Relaxed crystal structures

ScIr2In (P4/mmm), relaxed in PBEsol:
{"group": "P4/mmm", "cell": {"a": 3.236, "c": 6.239}, "sites": [["Sc", "1a", 0, 0, 0], ["In", "1b", 0, 0, 0.5], ["Ir", "2h", 0.5, 0.5, 0.2455]]}

CoIrIn2 (Fm-3m), relaxed in PBEsol:
{"group": "Fm-3m", "cell": {"a": 6.323}, "sites": [["Ir", "4a", 0, 0, 0], ["Co", "4b", 0.5, 0.5, 0.5], ["In", "8c", 0.25, 0.25, 0.25]]}

Li2IrIn (F-43m), relaxed in PBEsol:
{"group": "F-43m", "cell": {"a": 6.231}, "sites": [["In", "4a", 0, 0, 0], ["Li", "4b", 0.5, 0.5, 0.5], ["Ir", "4c", 0.25, 0.25, 0.25], ["Li", "4d", 0.75, 0.75, 0.75]]}

ScIr2In (Fm-3m), relaxed in PBEsol:
{"group": "Fm-3m", "cell": {"a": 6.38}, "sites": [["Sc", "4a", 0, 0, 0], ["In", "4b", 0.5, 0.5, 0.5], ["Ir", "8c", 0.25, 0.25, 0.25]]}
